Relaxed structures: amorphous SiO2/HfO2 with an oxide layer of 50% Eu and 50% Gd

Each slab has the added oxide between SiO2 below and HfO2 above. Learned potentials melted, quenched and relaxed it. DFT then relaxed only its middle, for up to 12 steps.

A slab (Eu4Gd4Hf24O108Si24), relaxed in r2SCAN:
164
Lattice="10.5 0 0 0 10.5 0 0 0 30" pbc="T T F"
O 4.485 0.013 5.116
O 4.401 7.62 5.178
O 4.502 2.638 5.662
Si 3.951 9.093 5.715
O 2.312 8.982 5.756
O 3.802 5.15 5.858
Si 5.057 1.201 6.113
O 6.688 1.162 6.278
O 2.048 3.235 6.49
Si 3.596 3.694 6.506
Si 4.222 6.594 6.459
O 0.42 6.954 6.893
Si 1.615 8.083 6.965
O 10.227 4.294 7.115
O 8.996 0.065 7.165
O 5.656 6.439 7.202
O 4.698 9.013 7.178
O 8.428 6.353 7.391
O 2.917 7.122 7.374
Si 7.608 0.792 7.594
O 4.47 0.941 7.63
Si 0.862 3.185 7.59
Si 9.959 5.845 7.632
O 0.477 1.61 7.773
O 0.916 9.347 7.766
Si 10.395 0.1 8.027
O 4.059 3.789 8.054
Si 6.963 6.134 8.094
Si 5.059 10.08 8.326
O 6.933 4.547 8.384
O 8.03 2.126 8.465
O 6.671 10.283 8.493
O 1.39 3.783 9.017
Si 5.396 4.078 8.983
O 10.298 5.9 9.207
O 7.048 6.867 9.564
O 9.957 10.467 9.613
O 4.411 9.712 9.727
Si 7.529 2.553 9.939
O 5.92 2.814 9.886
Si 0.938 5.026 9.941
O 4.853 5.276 9.916
O 2.264 5.892 10.102
O 8.361 3.694 10.743
O 7.832 1.197 10.839
Si 3.596 5.451 10.915
Si 9.452 0.654 10.989
O 3.614 1.308 11.036
O 10.284 2.026 11.202
Si 7.317 6.883 11.197
Si 3.935 10.22 11.198
O 0.396 4.531 11.363
O 3.372 4.002 11.619
O 2.656 9.268 11.568
Si 9.737 3.479 11.697
O 8.691 6.267 11.838
O 3.686 6.788 11.828
O 7.298 8.395 11.803
Si 3.636 2.484 12.18
O 6.195 6.119 12.152
O 5.043 9.964 12.346
O 9.33 10.319 12.329
Si 2.648 7.905 12.45
O 1.126 7.55 12.901
Eu 6.821 0.759 12.957
O 5.044 2.474 12.983
Eu 9.327 8.194 13.028
O 2.381 2.036 13.134
O 9.297 3.542 13.23
Gd 7.402 4.863 13.524
Gd 5.671 8.016 13.524
O 3.344 7.993 13.911
O 7.125 9.604 14.296
O 7.205 2.432 14.494
O 8.015 6.94 14.531
Si 2.36 1.839 14.742
Hf 1.527 7.508 15.022
O 5.573 5.251 15.06
O 0.011 6.12 15.081
O 3.716 1.075 15.241
O 2.647 3.411 15.223
O 10.329 8.791 15.163
O 0.951 1.272 15.294
Eu 5.156 3.01 15.348
Gd 9.262 2.504 15.389
Si 9.021 6.238 15.66
O 8.345 4.741 15.799
O 2.729 6.001 15.872
O 5.338 8.148 15.864
O 2.249 9.124 15.893
O 8.987 0.531 16.414
Eu 7.761 9.058 16.353
Si 2.498 4.478 16.468
Hf 4.777 6.394 16.57
Hf 0.598 10.051 16.603
Gd 4.141 10.005 16.806
O 8.849 7.139 16.988
O 1.134 4.142 17.213
O 6.169 2.879 17.32
O 3.931 4.316 17.253
O 8.923 2.857 17.584
Hf 7.425 4.4 17.826
O 6.249 6.096 17.855
O 1.241 7.254 17.943
O 6.295 9.894 17.933
O 3.758 1.528 17.989
O 9.774 9.318 18.002
O 0.592 1.211 18.068
O 2.308 9.795 18.193
Hf 9.172 0.855 18.497
O 4.072 7.263 18.451
O 9.027 5.243 18.56
Hf 10.466 3.784 18.782
Hf 10.014 7.139 18.809
Hf 4.855 2.975 18.907
Hf 2.304 0.99 19.326
Hf 2.487 8.136 19.431
O 6.357 4.317 19.549
O 6.022 1.506 19.939
O 9.405 2.329 19.908
O 0.355 5.444 19.922
Hf 5.269 6.165 19.903
Hf 6.497 9.922 19.933
O 1.407 2.948 20.032
O 3.877 4.619 19.953
O 8.412 10.155 20.041
O 0.634 8.195 20.219
O 6.295 7.968 20.527
O 3.316 9.976 20.534
O 3.722 2.09 20.605
O 0.948 0.353 20.704
O 8.941 7.17 20.92
O 3.283 7.234 21.121
Hf 0.017 1.974 21.546
Hf 2.748 3.79 21.454
Hf 10.04 8.992 21.739
Hf 10.165 5.593 21.827
O 5.934 5.803 21.828
Hf 5.388 1.931 21.879
O 6.199 10.408 21.952
O 1.655 5.278 22.097
Hf 2.558 0.187 22.332
O 9.748 3.611 22.378
Hf 7.42 7.23 22.413
O 9.707 0.443 22.475
O 1.806 2.115 22.504
O 4.44 3.739 22.606
O 1.273 9.242 22.636
O 7.228 2.318 22.67
O 0.186 7.153 22.883
Hf 2.277 7.311 22.887
O 8.363 8.909 23.031
O 8.484 5.652 23.119
O 4.274 0.929 23.156
Hf 7.996 0.568 23.59
Hf 5.082 5.452 23.629
O 3.394 9.043 23.587
Hf 5.314 9.494 23.569
O 5.88 7.522 23.739
Hf 8.12 3.695 23.804
O 3.328 6.183 24.131
O 6.466 4.453 24.603
O 8.719 2.039 24.709
O 6.554 10.375 24.76

A slab (Eu4Gd4Hf24O108Si24), relaxed in r2SCAN:
164
Lattice="10.5 0 0 0 10.5 0 0 0 29" pbc="T T F"
O 0.985 2.749 5.21
O 1.237 5.369 5.337
O 4.037 5.784 5.408
O 2.121 0.061 5.584
O 10.129 0.573 5.585
O 2.299 7.861 5.562
O 9.185 4.072 5.793
Si 1.067 1.28 5.919
Si 0.334 4.105 5.907
O 6.572 4.59 5.896
Si 2.515 6.272 5.885
O 8.583 8.67 5.889
O 7.373 2.01 5.972
O 6.233 7.219 5.956
Si 5.492 5.781 6.222
Si 7.741 3.559 6.424
O 6.373 9.893 6.429
Si 1.964 9.177 6.459
Si 9.562 9.841 6.498
Si 7.108 8.425 6.588
Si 7.122 0.737 6.987
O 0.416 9.106 7.009
O 8.574 0.166 7.514
O 1.441 1.63 7.488
O 0.587 4.054 7.508
O 2.531 6.176 7.503
O 5.068 5.57 7.782
O 2.905 9.26 7.785
O 7.752 3.458 8.079
O 3.155 3.699 8.053
O 7.347 8.009 8.148
O 6.284 1.317 8.244
Si 1.657 3.068 8.225
Si 3.575 5.255 8.337
Si 6.946 2.511 9.11
O 8.412 5.904 9.432
Si 2.722 9.063 9.401
Si 7.862 7.452 9.55
O 1.369 8.204 9.553
O 1.397 3.01 9.79
O 3.432 5.427 9.926
O 5.766 3.189 10.004
O 4.06 8.356 9.973
O 7.981 1.758 10.13
O 9.183 8.27 10.09
O 2.511 10.418 10.321
O 6.572 7.548 10.518
Si 0.207 7.934 10.639
O 9.674 3.816 10.738
Si 9.326 5.396 10.681
O 0.186 6.281 10.801
Si 5.092 7.886 11.137
O 3.511 2.124 11.158
Si 0.609 3.157 11.174
Si 5.03 2.648 11.351
Si 2.386 0.973 11.524
Si 7.66 1.205 11.589
O 0.796 1.554 11.7
O 6.02 1.423 11.877
O 8.383 5.766 11.948
O 7.876 10.123 11.856
O 0.611 8.7 11.977
Eu 3.166 5.164 12.072
O 5.402 9.222 12.069
O 4.561 6.807 12.172
O 1.209 3.935 12.424
O 5.017 3.648 12.611
O 8.307 2.05 12.8
Si 6.807 9.326 12.812
O 2.711 0.522 13.055
Si 8.403 6.612 13.29
O 7.396 7.884 13.286
O 9.842 7.052 13.835
O 2.175 6.222 14.016
Gd 1.181 8.391 14.038
Gd 10.134 1.714 14.105
Gd 6.316 2.162 14.143
O 6.702 10.209 14.199
O 7.974 5.515 14.431
Si 2.882 0.636 14.712
O 9.901 10.036 14.736
O 4.255 1.511 15.123
O 2.666 9.647 15.203
O 1.623 1.575 15.263
O 8.146 1.521 15.426
O 4.324 4.487 15.406
Eu 9.992 5.584 15.506
Eu 6.121 5.769 15.565
Hf 8.159 9.903 15.594
O 10.247 3.397 15.679
Hf 2.877 5.893 15.805
O 4.408 7.129 15.953
O 6.475 3.421 16.101
O 0.986 7.163 16.153
O 7.853 8.004 16.219
Hf 4.391 2.891 16.769
O 2.371 4.074 16.823
Hf 1.009 2.571 17.034
Hf 7.753 2.198 17.3
O 7.808 0.006 17.55
O 9.829 1.546 17.69
O 5.882 1.645 17.708
O 9.548 6.148 17.717
O 6.394 6.246 17.742
O 2.796 1.754 17.776
O 2.66 6.444 17.881
Hf 0.89 7.517 18.137
Gd 4.489 7.759 18.071
Hf 7.978 7.636 18.165
O 4.417 9.894 18.271
O 4.73 3.959 18.48
O 9.685 8.757 18.589
O 0.569 3.736 18.747
O 7.922 3.835 18.694
O 1.984 9.034 18.658
O 6.545 8.662 19.006
Hf 6.087 0.135 19.119
Hf 9.612 0.205 19.179
Hf 2.817 0.285 19.188
Eu 2.665 4.699 19.199
Hf 9.606 4.903 19.332
Hf 6.19 5.026 19.316
O 0.899 0.939 19.776
O 7.922 1.097 19.792
O 0.762 6.265 19.766
O 4.583 6.253 19.815
O 7.954 6.26 19.815
O 4.484 1.185 19.927
O 2.669 5.101 21.429
O 6.178 5.106 21.425
O 9.676 5.105 21.432
O 2.671 10.349 21.427
O 6.18 10.352 21.425
O 9.681 10.352 21.421
O 2.674 2.373 21.627
O 6.176 2.377 21.617
O 9.675 2.379 21.619
O 2.684 7.626 21.624
O 6.183 7.629 21.616
O 9.686 7.627 21.624
Hf 0.923 1.259 21.91
Hf 4.426 1.261 21.913
Hf 7.928 1.261 21.906
Hf 0.933 6.509 21.918
Hf 4.433 6.512 21.911
Hf 7.932 6.512 21.912
Hf 2.675 3.844 23.013
Hf 6.178 3.846 23.007
Hf 9.675 3.845 23.012
Hf 2.684 9.095 23.013
Hf 6.186 9.094 23.008
Hf 9.686 9.097 23.008
O 0.921 2.692 23.439
O 4.429 2.696 23.438
O 7.924 2.695 23.435
O 0.927 5.134 23.389
O 4.425 5.136 23.379
O 7.924 5.138 23.384
O 0.937 7.942 23.445
O 4.439 7.944 23.439
O 7.932 7.945 23.437
O 0.927 10.383 23.382
O 4.429 10.386 23.381
O 7.937 10.386 23.376

A slab (Eu4Gd4Hf24O108Si24), relaxed in r2SCAN:
164
Lattice="10.5 0 0 0 10.5 0 0 0 29" pbc="T T F"
O 5.09 1.649 5.173
O 2.459 2.173 5.188
O 3.092 10.142 5.155
O 7.808 2.2 5.438
O 2.63 7.328 5.462
Si 3.602 1.123 5.658
O 6.095 4.151 5.699
O 10.441 2.784 5.753
O 2.141 4.635 5.846
O 9.418 0.23 5.916
Si 6.279 2.517 5.889
O 0.182 6.115 5.908
Si 3.26 8.761 6.005
Si 1.507 3.139 6.085
Si 9.194 1.832 6.214
Si 1.749 6.162 6.238
O 4.846 8.746 6.229
O 8.343 5.433 6.345
O 9.32 8.074 6.472
O 6.265 6.781 6.645
Si 6.777 5.261 6.69
Si 9.443 6.507 6.844
O 7.219 9.412 6.768
Si 8.832 9.543 6.869
Si 6.088 8.315 7.135
O 3.617 1.126 7.289
O 6.202 2.205 7.488
O 2.619 8.9 7.483
O 1.699 2.822 7.68
O 8.988 1.961 7.839
O 1.749 6.509 7.846
O 6.53 4.688 8.189
Si 3.077 2.262 8.316
O 4.138 3.494 8.416
O 9.324 9.931 8.367
O 9.465 6.393 8.476
Si 5.746 3.326 8.566
Si 2.61 7.685 8.558
O 5.972 8.357 8.768
O 3.969 6.852 8.871
Si 9.311 0.912 9.043
O 0.157 1.534 9.668
O 2.804 1.622 9.801
Si 4.953 7.72 9.861
Si 9.457 6.839 10.033
O 1.874 7.887 9.984
O 6.062 2.889 10.066
O 8.409 0.513 10.355
O 9.511 8.452 10.376
O 4.218 8.921 10.602
Si 1.376 1.769 10.66
O 8.091 6.347 10.75
O 0.17 6.152 10.826
O 5.614 6.758 10.998
Si 8.582 9.57 11.115
Si 1.562 6.882 11.264
O 7.127 8.851 11.349
O 1.415 3.211 11.377
O 2.547 5.601 11.549
Si 7.035 7.208 11.628
O 1.504 0.565 11.697
Eu 3.848 0.14 11.753
Eu 5.964 2.897 12.199
Si 2.371 4.172 12.295
O 5.798 0.736 12.501
O 3.822 3.492 12.613
O 1.481 7.787 12.566
O 9.119 9.81 12.625
O 7.281 7.13 13.199
Gd 0.771 9.666 13.198
O 7.574 3.719 13.675
O 1.753 4.285 13.811
Eu 7.005 9.845 13.847
O 3.05 10.414 13.814
O 8.025 1.251 14.452
Gd 7.96 5.66 14.664
O 5.602 2.574 14.755
Si 7.198 2.593 14.828
O 10.066 5.507 14.866
O 0.918 0.239 15.136
Gd 3.856 3.952 15.084
O 5.008 5.747 15.055
Si 0.832 4.609 15.217
O 5.782 8.744 15.246
Si 2.576 0.408 15.289
O 2.98 1.885 15.834
O 0.484 3.16 15.886
Eu 9.663 1.234 16.139
O 2.033 5.373 16.053
O 7.799 2.947 16.296
Hf 5.327 7.232 16.268
O 3.028 9.831 16.418
O 8.402 9.905 16.49
O 7.136 6.229 16.566
O 3.692 7.501 17.679
Gd 2.068 2.62 17.794
O 3.569 4.304 17.81
O 1.098 0.509 17.995
O 6.375 0.742 18.133
Hf 2.297 5.931 18.12
O 1.069 7.69 18.066
O 6.185 7.899 18.137
Hf 2.278 9.284 18.119
Hf 7.338 2.619 18.247
O 6.143 4.293 18.207
O 0.912 4.461 18.169
O 8.729 7.644 18.182
Hf 7.649 9.418 18.184
O 9.055 1.528 18.426
O 8.608 4.148 18.645
Hf 7.577 5.966 18.551
O 3.813 2.245 19.363
O 3.814 9.584 19.381
Hf 4.717 4.152 19.536
Hf 10.406 0.656 19.637
Hf 4.874 7.725 19.635
Hf 10.166 7.768 19.607
O 9.077 9.614 19.629
Hf 5.097 0.702 19.677
Hf 10.258 4.452 19.72
O 3.728 5.973 19.716
O 0.749 2.53 20.046
O 9.057 6.1 20.028
O 6.317 2.485 20.112
O 1.071 6.075 20.088
O 6.26 6.128 20.099
O 1.098 9.452 20.074
O 6.26 9.474 20.151
O 10.351 0.771 21.743
O 10.347 4.267 21.744
O 10.349 7.768 21.745
O 5.101 0.766 21.755
O 5.097 4.261 21.757
O 5.098 7.757 21.756
O 2.381 0.766 21.939
O 7.629 0.764 21.949
O 2.377 4.27 21.941
O 2.378 7.768 21.941
O 7.623 4.261 21.957
O 7.627 7.763 21.952
Hf 1.263 2.517 22.222
Hf 6.512 2.511 22.244
Hf 1.262 6.018 22.225
Hf 6.512 6.012 22.243
Hf 1.263 9.518 22.225
Hf 6.515 9.513 22.239
Hf 3.847 0.764 23.336
Hf 9.104 0.765 23.334
Hf 3.845 4.265 23.337
Hf 9.104 4.262 23.335
Hf 3.845 7.764 23.337
Hf 9.102 7.764 23.335
O 5.142 2.511 23.716
O 10.399 2.517 23.701
O 5.143 6.01 23.716
O 10.398 6.015 23.702
O 5.142 9.514 23.706
O 10.398 9.52 23.7
O 2.7 2.517 23.752
O 7.957 2.511 23.769
O 2.7 6.018 23.756
O 7.958 6.015 23.765
O 2.699 9.516 23.759
O 7.956 9.515 23.765

A slab (Eu4Gd4Hf24O108Si24), relaxed in r2SCAN:
164
Lattice="10.5 0 0 0 10.5 0 0 0 29" pbc="T T F"
O 4.387 8.602 5.069
O 2.157 7.042 5.209
O 7.006 9.18 5.234
O 1.742 9.541 5.287
O 4.971 0.527 5.479
O 9.665 8.575 5.496
Si 2.89 8.423 5.644
Si 5.517 9.542 5.786
O 5.868 2.868 5.923
O 2.182 4.626 5.948
O 10.315 5.756 5.889
O 10.125 0.453 6.016
O 7.888 6.806 5.992
O 8.047 4.34 6.093
Si 8.16 8.385 6.068
Si 0.329 9.527 6.106
O 3.144 2.26 6.232
Si 1.388 6 6.186
Si 4.702 1.822 6.39
O 0.4 2.81 6.407
Si 8.85 5.644 6.557
Si 1.938 3.24 6.711
Si 7.188 3.207 6.815
Si 9.874 1.693 6.988
O 8.286 2.009 6.971
O 3.113 8.473 7.261
O 5.635 9.435 7.399
O 0.643 9.047 7.644
O 1.496 6.551 7.718
O 8.072 8.752 7.662
O 4.987 1.571 7.983
O 8.966 5.626 8.181
Si 1.843 8.073 8.185
O 1.97 3.516 8.296
O 6.578 3.609 8.285
O 10.328 1.296 8.473
Si 6.776 9.222 8.526
Si 5.421 2.763 9.036
O 4.315 3.925 9.209
O 6.843 7.679 9.208
Si 8.14 6.604 9.315
Si 2.775 3.882 9.642
O 2.365 7.93 9.724
O 6.495 10.276 9.673
Si 10.267 1.143 10.075
O 9.319 7.335 10.118
O 7.341 5.564 10.347
O 4.725 6.555 10.255
O 9.089 0.065 10.439
O 2.381 5.303 10.368
O 1.236 0.558 10.521
O 5.722 2.085 10.474
Si 3.165 6.764 10.576
O 3.92 0.447 10.665
O 9.882 2.535 10.835
O 2.603 2.768 10.792
Si 5.604 0.396 10.903
Si 2.586 1.198 11.198
Si 5.953 5.941 11.153
Si 8.405 0.061 11.918
O 5.366 9.558 11.942
O 7.003 0.907 12.016
O 5.506 4.699 12.032
O 9.991 4.967 12.011
Gd 9.105 6.967 12.148
O 3.001 7.084 12.137
O 6.512 7.088 12.211
Si 9.95 3.356 12.264
O 7.939 9.069 12.428
O 9.682 0.523 12.795
O 2.474 0.907 12.793
Si 6.354 8.608 12.79
O 0.926 3.139 12.902
Eu 1.557 5.436 12.941
Eu 6.183 2.929 13.046
O 0.505 7.41 13.025
Eu 2.141 9.024 13.05
O 8.677 3.101 13.276
O 4.273 2.621 14.24
O 6.069 8.533 14.347
Si 9.997 0.388 14.4
Hf 2.291 2.408 14.4
O 0.724 9.883 14.604
O 2.11 4.374 14.845
O 3.261 8.871 14.895
O 10.407 1.838 15.006
O 8.598 10.337 14.962
O 6.81 3.146 15.154
Hf 8.771 3.094 15.449
O 9.388 4.884 15.748
Hf 4.95 9.064 15.989
O 5.758 0.333 16.143
O 2.614 1.525 16.147
O 0.598 7.152 16.421
Gd 5.059 2.47 16.472
Gd 1.575 9.039 16.505
Hf 7.792 10.209 16.754
Eu 1.289 5.108 16.851
O 8.39 1.662 17.001
Gd 8.927 6.788 17.055
O 6.663 8.461 17.09
O 3.66 8.863 17.544
O 9.33 9.134 17.573
O 3.381 3.518 17.711
O 0.454 3.151 17.787
O 6.747 3.417 18.028
Hf 2.058 1.874 18.112
O 1.244 0.004 18.179
O 9.882 5.544 18.378
O 7.057 0.037 18.701
O 7.395 6.557 18.806
O 3.655 0.912 18.935
Hf 7.883 1.867 18.932
O 1.804 5.372 19.092
O 4.929 5.724 19.2
Hf 6.924 8.469 19.233
O 9.529 0.983 19.531
Hf 0.112 4.197 19.528
Hf 3.526 4.443 19.541
Hf 6.635 4.777 19.507
Hf 3.403 9.57 19.457
Hf 10.304 9.715 19.491
O 1.798 2.961 20.01
O 8.608 3.489 19.992
O 5.115 8.582 20.001
O 1.634 8.738 20.002
O 5.225 3.325 20.114
O 8.747 8.539 20.072
O 3.449 4.52 21.664
O 6.951 4.517 21.663
O 10.449 4.519 21.663
O 3.456 9.765 21.659
O 6.95 9.769 21.662
O 10.457 9.771 21.659
O 3.452 1.992 21.85
O 6.947 1.991 21.854
O 10.45 1.994 21.857
O 3.45 7.241 21.86
O 6.954 7.239 21.851
O 10.446 7.243 21.857
Hf 1.701 3.109 22.143
Hf 5.199 3.111 22.145
Hf 8.698 3.109 22.145
Hf 1.699 8.357 22.142
Hf 5.203 8.357 22.143
Hf 8.699 8.359 22.142
Hf 3.453 0.521 23.241
Hf 6.949 0.524 23.245
Hf 10.451 0.522 23.243
Hf 3.447 5.771 23.25
Hf 6.95 5.773 23.247
Hf 10.445 5.771 23.248
O 1.697 4.476 23.619
O 5.197 4.479 23.62
O 8.698 4.479 23.618
O 1.704 9.726 23.614
O 5.204 9.729 23.616
O 8.704 9.732 23.61
O 1.704 1.667 23.666
O 5.198 1.672 23.673
O 8.698 1.672 23.672
O 1.694 6.918 23.672
O 5.203 6.92 23.671
O 8.696 6.923 23.677

A slab (Eu4Gd4Hf24O108Si24), relaxed in r2SCAN:
164
Lattice="10.5 0 0 0 10.5 0 0 0 29" pbc="T T F"
O 2.104 0.169 5.237
O 1.002 2.716 5.174
O 2.278 7.878 5.196
O 9.487 4.816 5.292
O 1.642 5.239 5.303
O 3.65 2.209 5.439
O 10.461 9.365 5.499
Si 0.465 4.179 5.716
Si 2.14 1.703 5.789
Si 1.547 9.244 5.778
O 7.857 9.764 5.845
O 6.905 5.936 5.939
O 4.192 6.049 5.881
Si 2.596 6.413 5.901
O 9.032 7.354 5.882
O 5.622 3.816 6.038
O 6.033 1.217 6.211
Si 8.516 5.862 6.152
Si 9.152 8.893 6.31
Si 4.952 2.414 6.387
Si 5.515 5.344 6.554
Si 6.982 0.121 6.913
O 0.287 3.91 7.306
O 2.01 1.713 7.425
O 1.738 9.137 7.381
O 2.138 6.531 7.456
O 8.753 5.523 7.716
O 6.092 9.52 7.743
O 8.085 0.843 7.897
O 4.447 2.524 7.938
O 9.304 9.105 7.946
O 5.449 5.414 8.19
O 3.814 0.083 8.305
Si 2.284 7.912 8.278
Si 9.769 4.477 8.407
Si 3.244 1.565 8.467
O 3.886 8.082 8.527
Si 4.805 9.402 8.714
Si 8.768 10.266 8.948
O 9.479 3.153 9.277
O 9.956 0.643 9.628
O 10.299 5.489 9.6
O 1.461 7.939 9.655
Si 5.577 5.06 9.781
O 2.833 1.982 9.953
O 7.921 9.77 10.178
O 4.608 3.866 10.259
O 5.207 9.645 10.254
Si 9.708 2.036 10.408
O 7.031 4.555 10.359
O 5.133 6.443 10.511
Si 3.216 3.295 10.832
O 2.147 4.43 11.034
Si 9.753 6.066 11.004
O 8.73 7.266 11.063
Si 1.514 7.952 11.254
O 8.394 2.355 11.358
O 0.48 1.821 11.461
Si 7.798 3.873 11.651
O 3.026 7.696 11.731
O 0.922 9.421 11.738
O 0.608 6.696 11.826
Si 5.344 9.787 11.843
O 9.122 4.83 11.911
Si 4.509 7.027 11.872
Gd 8.44 9.077 12.161
O 3.981 0.021 12.326
Si 0.625 0.426 12.33
O 3.483 2.675 12.369
O 5.479 8.243 12.391
O 6.595 0.009 12.567
O 6.87 3.695 12.98
O 4.415 5.879 12.979
O 9.769 0.318 13.189
Si 3.423 1.262 13.171
Eu 2.149 4.935 13.197
O 1.827 0.881 13.407
Eu 6.763 1.603 14.201
O 8.74 8.127 14.274
O 0.433 4.101 14.362
O 4.278 1.474 14.53
Gd 5.795 5.118 14.528
O 1.678 6.622 14.588
Eu 0.163 2.004 14.885
O 3.535 4.304 15.012
Gd 10.052 6.124 15.091
O 8.53 2.436 15.355
O 7.888 5.247 15.568
O 5.919 3.186 15.774
Hf 8.686 9.171 15.909
O 6.967 10.441 15.941
O 10.086 0.015 16.112
O 5.131 6.752 16.065
Hf 3.799 2.696 16.226
Gd 2.884 6.119 16.277
O 1.971 1.896 16.379
Hf 7.699 3.62 16.657
O 9.712 7.66 16.742
O 0.897 5.673 17.12
O 3.903 4.237 17.586
O 2.146 8.326 17.684
O 7.438 8.601 17.698
Eu 1.03 0.221 17.78
O 4.532 1.329 17.794
Hf 5.842 7.304 17.762
Hf 6.286 0.095 17.883
O 7.209 1.925 17.878
O 6.546 5.28 18.048
O 4.828 8.996 18.108
Hf 0.49 7.198 18.255
O 8.886 3.879 18.401
O 10.256 9.126 18.904
O 10.296 1.575 18.966
O 4.299 6.639 19.025
Hf 4.848 4.684 19.203
O 7.915 0.023 19.36
Hf 8.505 1.978 19.388
Hf 3.19 8.418 19.362
Hf 8.015 5.298 19.483
O 9.427 6.694 19.465
Hf 8.496 8.607 19.495
O 2.535 10.427 19.643
Hf 4.053 1.294 19.773
O 6.905 7.074 19.906
O 5.581 0.136 19.994
O 6.786 3.652 20.026
O 1.7 7.152 19.969
O 4.003 3.225 20.064
O 8.101 1.749 21.565
O 2.854 1.754 21.577
O 2.857 5.251 21.584
O 8.104 5.256 21.567
O 2.854 8.746 21.577
O 8.102 8.748 21.572
O 5.574 1.742 21.765
O 0.329 1.752 21.767
O 0.33 5.249 21.771
O 5.579 5.245 21.774
O 5.577 8.743 21.771
O 0.329 8.75 21.765
Hf 6.69 3.494 22.049
Hf 1.445 -0.001 22.056
Hf 1.447 3.5 22.065
Hf 1.448 6.999 22.062
Hf 6.696 6.995 22.059
Hf 6.691 10.495 22.054
Hf 4.11 1.741 23.162
Hf 9.357 1.749 23.151
Hf 4.113 5.242 23.167
Hf 9.357 5.249 23.154
Hf 4.11 8.741 23.162
Hf 9.36 8.749 23.154
O 8.066 0.005 23.523
O 2.818 3.494 23.54
O 8.065 3.501 23.516
O 2.818 7.001 23.539
O 8.067 7 23.533
O 2.818 10.498 23.528
O 0.007 -0.001 23.579
O 0.005 3.498 23.586
O 5.261 3.489 23.584
O 0.007 7.001 23.58
O 5.261 6.991 23.589
O 5.261 10.491 23.587

A slab (Eu4Gd4Hf24O108Si24), relaxed in r2SCAN:
164
Lattice="10.5 0 0 0 10.5 0 0 0 29" pbc="T T F"
O 3.56 4.599 5.113
O 1.228 3.155 5.316
O 5.62 2.829 5.44
O 6.222 5.467 5.367
O 1.014 5.761 5.466
O 0.452 0.403 5.711
O 6.392 0.08 5.824
Si 5.069 4.354 5.76
Si 2.032 4.522 5.765
O 8.871 6.285 5.781
O 6.923 8.059 5.889
O 0.21 8.219 5.971
Si 7.275 6.494 6.122
Si 0.953 1.858 6.277
Si 10.4 6.647 6.267
Si 6.131 1.59 6.391
Si 10.399 9.663 6.644
Si 7.186 9.444 6.703
O 8.786 9.761 6.814
O 2.431 1.623 6.887
O 7.603 1.926 6.951
O 10.278 2.245 7.331
O 4.848 4.446 7.367
O 2.263 4.556 7.377
O 5.017 1.381 7.545
O 8.531 4.134 7.706
O 7.056 6.276 7.714
Si 8.781 2.547 7.838
O 0.083 6.417 7.877
Si 3.51 1.493 8.079
O 0.661 9.747 8.089
O 6.623 9.384 8.238
Si 3.548 4.322 8.336
Si 7.683 5.137 8.645
O 3.064 0.186 8.888
O 3.448 2.837 8.983
Si 10.391 5.692 9.297
Si 1.494 10.438 9.318
O 8.988 2.272 9.441
O 0.41 4.137 9.38
O 3.531 5.339 9.578
O 8.815 5.754 9.646
O 0.937 1.428 9.7
O 6.621 4.504 9.68
Si 6.56 9.437 9.844
Si 10.479 2.687 10.012
O 6.542 0.525 10.196
O 0.649 6.573 10.412
O 5.385 8.492 10.486
O 7.889 8.822 10.549
O 1.414 9.501 10.614
Si 3.711 5.116 11.172
Si 6.552 4.219 11.303
O 7.293 2.794 11.54
O 4.916 4.106 11.548
Si 7.114 1.173 11.596
O 0.052 2.986 11.624
O 8.65 0.44 11.846
O 3.946 6.593 11.801
Si 0.294 6.963 11.945
Si 4.682 8.1 11.902
O 2.397 4.516 11.953
Si 8.505 9.223 12.001
O 9.685 8.098 12.095
Si 1.971 9.308 12.146
O 3.573 9.264 12.098
O 7.079 5.35 12.307
Si 0.925 4.051 12.531
O 1.607 7.72 12.557
O 6.019 0.862 12.694
O 0.167 5.503 12.708
O 1.335 10.338 13.155
O 5.494 7.898 13.264
O 7.733 9.191 13.373
O 1.135 3.224 13.88
Gd 10.233 1.146 13.979
Gd 2.741 6.441 14.216
Hf 6.759 5.797 14.279
Eu 5.79 1.804 14.604
O 6.499 3.898 14.722
O 8.099 1.3 14.941
O 9.881 9.693 14.948
O 3.232 8.443 15.063
O 4.923 6.223 15.222
O 0.911 6.902 15.274
O 7.121 7.775 15.332
Hf 5.18 8.374 15.31
Hf 7.975 9.734 15.311
O 3.777 2.092 15.546
O 8.308 5.574 15.503
O 5.809 10.245 15.679
Hf 2.009 2.96 15.799
O 0.924 1.191 15.911
O 2.61 4.939 15.907
Eu 1.241 9.039 15.922
Eu 8.176 3.531 16.347
O 0.114 3.993 16.45
Hf 0.71 5.818 16.963
Gd 7.683 6.843 17.283
O 9.222 1.876 17.425
O 5.514 7.762 17.448
O 8.26 9.389 17.354
O 6.343 2.269 17.503
Eu 3.976 6.001 17.495
O 2.232 7.42 17.529
Gd 4.399 1.058 17.708
O 2.337 2.286 17.735
O 9.8 7.094 17.741
Hf 0.457 1.218 18.1
O 7.1 4.801 18.094
O 1.103 9.784 18.103
Hf 7.84 0.851 18.415
O 1.805 5.05 18.498
O 3.808 9.702 18.684
O 6.136 10.463 18.828
O 4.35 4.484 18.953
Hf 6.089 3.495 19.231
Hf 2.344 8.476 19.22
Hf 9.454 8.618 19.202
O 9.503 0.106 19.264
Hf 5.595 8.676 19.279
Hf 2.53 3.478 19.389
O 7.583 7.799 19.571
O 4.251 2.169 19.7
O 4.054 7.371 19.75
O 0.862 2.237 19.758
O 7.539 2.196 19.834
O 0.595 7.7 19.874
O 2.383 3.48 21.425
O 5.886 3.483 21.422
O 9.377 3.486 21.426
O 2.399 8.729 21.418
O 5.892 8.732 21.418
O 9.385 8.734 21.424
O 2.388 0.954 21.614
O 5.892 0.957 21.613
O 9.39 0.956 21.616
O 2.391 6.202 21.617
O 5.891 6.204 21.62
O 9.391 6.207 21.627
Hf 0.639 2.07 21.907
Hf 4.14 2.071 21.902
Hf 7.639 2.075 21.905
Hf 0.644 7.317 21.907
Hf 4.143 7.32 21.904
Hf 7.64 7.323 21.91
Hf 2.389 4.733 23.01
Hf 5.888 4.734 23.01
Hf 9.387 4.734 23.014
Hf 2.394 9.982 23.003
Hf 5.892 9.985 23.002
Hf 9.391 9.986 23.007
O 0.641 0.629 23.433
O 4.141 0.633 23.427
O 7.643 0.635 23.43
O 0.633 3.438 23.38
O 4.138 3.44 23.377
O 7.632 3.441 23.383
O 0.643 5.88 23.44
O 4.137 5.883 23.435
O 7.638 5.884 23.439
O 0.648 8.688 23.374
O 4.147 8.69 23.375
O 7.637 8.692 23.382
